Relaxed structures: Au(111) on LaInO3(100) (orthorhombic perovskite structure)

The metal film is strained to fit the substrate, and the learned potential PET-MAD placed it. DFT then relaxed the substrate's upper half and the film's two nearest planes, with the rest of the film rigid.

The substrate's slab alone (24 In, 24 La and 72 O atoms), relaxed in r2SCAN+rVV10:
120
Lattice="0 5.7177 0 -24.6573 0 0 0 0 31.3127" pbc="T T F"
O -24.517 1.949 5.5
O -20.692 1.949 5.5
O -16.298 1.949 5.5
O -12.473 1.949 5.5
O -8.079 1.949 5.5
O -4.254 1.949 5.5
O -22.604 5.07 6.036
O -14.385 5.07 6.036
O -6.166 5.07 6.036
La -18.495 2.728 6.146
La -10.276 2.728 6.146
La -2.057 2.728 6.146
In -24.543 0.088 6.436
In -20.666 0.088 6.436
In -16.324 0.088 6.436
In -12.447 0.088 6.436
In -8.105 0.088 6.436
In -4.227 0.088 6.436
O -18.495 0.398 6.503
O -10.276 0.398 6.503
O -2.057 0.398 6.503
La -22.605 2.8 6.546
La -14.386 2.8 6.546
La -6.167 2.8 6.546
O -20.07 4.03 7.493
O -16.919 4.03 7.493
O -11.851 4.03 7.493
O -8.699 4.03 7.493
O -3.632 4.03 7.493
O -0.48 4.03 7.493
O -24.195 1.063 8.28
O -21.009 1.062 8.282
O -15.976 1.063 8.28
O -12.79 1.062 8.282
O -7.757 1.063 8.28
O -4.57 1.062 8.282
O -22.603 3.534 9.017
O -14.384 3.534 9.017
O -6.165 3.534 9.017
La -18.495 5.594 8.975
La -10.276 5.594 8.975
La -2.056 5.594 8.975
In -24.623 2.884 9.303
In -20.584 2.883 9.303
In -16.404 2.884 9.303
In -12.365 2.883 9.303
In -8.184 2.884 9.303
In -4.146 2.883 9.303
O -18.493 2.26 9.425
O -10.274 2.26 9.425
O -2.055 2.26 9.425
La -22.603 0.092 9.75
La -14.384 0.092 9.75
La -6.165 0.092 9.75
O -20.06 4.599 10.513
O -16.926 4.599 10.513
O -11.841 4.599 10.513
O -8.707 4.599 10.513
O -3.622 4.599 10.513
O -0.487 4.599 10.513
O -24.17 1.74 11.127
O -21.035 1.74 11.127
O -15.951 1.74 11.127
O -12.816 1.74 11.127
O -7.732 1.74 11.127
O -4.597 1.74 11.127
La -18.494 2.95 11.889
La -10.274 2.95 11.889
La -2.055 2.95 11.889
O -22.603 5.118 12.215
O -14.384 5.118 12.215
O -6.165 5.118 12.215
In -20.513 0.024 12.337
In -16.474 0.024 12.337
In -12.294 0.024 12.337
In -8.255 0.024 12.337
In -4.075 0.024 12.337
In -0.036 0.024 12.337
O -18.494 0.674 12.623
O -10.275 0.674 12.623
O -2.056 0.674 12.623
La -22.605 2.735 12.666
La -14.386 2.735 12.666
La -6.167 2.735 12.666
O -20.084 3.923 13.36
O -16.898 3.92 13.357
O -11.865 3.923 13.36
O -8.678 3.92 13.357
O -3.646 3.923 13.36
O -0.459 3.92 13.357
O -24.18 1.171 14.145
O -21.029 1.171 14.146
O -15.961 1.171 14.145
O -12.81 1.171 14.146
O -7.742 1.171 14.145
O -4.59 1.171 14.146
O -22.605 3.256 15.138
O -14.386 3.256 15.138
O -6.167 3.256 15.138
La -18.497 5.659 15.092
La -10.278 5.659 15.092
La -2.059 5.659 15.092
In -20.434 2.947 15.204
In -16.557 2.947 15.203
In -12.215 2.947 15.204
In -8.338 2.947 15.203
In -3.996 2.947 15.204
In -0.119 2.947 15.203
La -22.605 5.587 15.493
La -14.386 5.587 15.493
La -6.167 5.587 15.493
O -18.496 2.211 15.603
O -10.277 2.211 15.603
O -2.057 2.211 15.603
O -20.409 4.809 16.14
O -16.584 4.808 16.139
O -12.19 4.809 16.14
O -8.364 4.808 16.139
O -3.97 4.809 16.14
O -0.145 4.808 16.139

The strained film alone (80 Au atoms), relaxed in r2SCAN+rVV10:
80
Lattice="0 5.7177 0 -24.6573 0 0 0 0 31.3127" pbc="T T F"
Au -23.402 0.235 18.215
Au -18.471 0.235 18.215
Au -13.539 0.235 18.215
Au -8.608 0.235 18.215
Au -3.676 0.235 18.215
Au -20.937 1.665 18.215
Au -16.005 1.665 18.215
Au -11.074 1.665 18.215
Au -6.142 1.665 18.215
Au -1.211 1.665 18.215
Au -23.402 3.094 18.215
Au -18.471 3.094 18.215
Au -13.539 3.094 18.215
Au -8.608 3.094 18.215
Au -3.676 3.094 18.215
Au -20.936 4.524 18.215
Au -16.005 4.524 18.215
Au -11.073 4.524 18.215
Au -6.142 4.524 18.215
Au -1.211 4.524 18.215
Au -21.758 0.234 20.684
Au -16.826 0.234 20.684
Au -11.895 0.234 20.684
Au -6.963 0.234 20.684
Au -2.032 0.234 20.684
Au -24.223 1.664 20.684
Au -19.292 1.664 20.684
Au -14.361 1.664 20.684
Au -9.429 1.664 20.684
Au -4.498 1.664 20.684
Au -21.758 3.093 20.684
Au -16.826 3.093 20.684
Au -11.895 3.093 20.684
Au -6.963 3.093 20.684
Au -2.032 3.093 20.684
Au -24.223 4.522 20.684
Au -19.292 4.522 20.684
Au -14.361 4.522 20.684
Au -9.429 4.522 20.684
Au -4.498 4.522 20.684
Au -20.133 0.234 23.09
Au -15.202 0.234 23.09
Au -10.27 0.234 23.09
Au -5.339 0.234 23.09
Au -0.408 0.234 23.09
Au -22.599 1.664 23.09
Au -17.668 1.664 23.09
Au -12.736 1.664 23.09
Au -7.805 1.664 23.09
Au -2.873 1.664 23.09
Au -20.133 3.093 23.09
Au -15.202 3.093 23.09
Au -10.27 3.093 23.09
Au -5.339 3.093 23.09
Au -0.408 3.093 23.09
Au -22.599 4.522 23.09
Au -17.668 4.522 23.09
Au -12.736 4.522 23.09
Au -7.805 4.522 23.09
Au -2.873 4.522 23.09
Au -23.421 0.234 25.457
Au -18.489 0.234 25.457
Au -13.558 0.234 25.457
Au -8.627 0.234 25.457
Au -3.695 0.234 25.457
Au -20.955 1.664 25.457
Au -16.024 1.664 25.457
Au -11.092 1.664 25.457
Au -6.161 1.664 25.457
Au -1.229 1.664 25.457
Au -23.421 3.093 25.457
Au -18.489 3.093 25.457
Au -13.558 3.093 25.457
Au -8.627 3.093 25.457
Au -3.695 3.093 25.457
Au -20.955 4.522 25.457
Au -16.024 4.522 25.457
Au -11.092 4.522 25.457
Au -6.161 4.522 25.457
Au -1.229 4.522 25.457
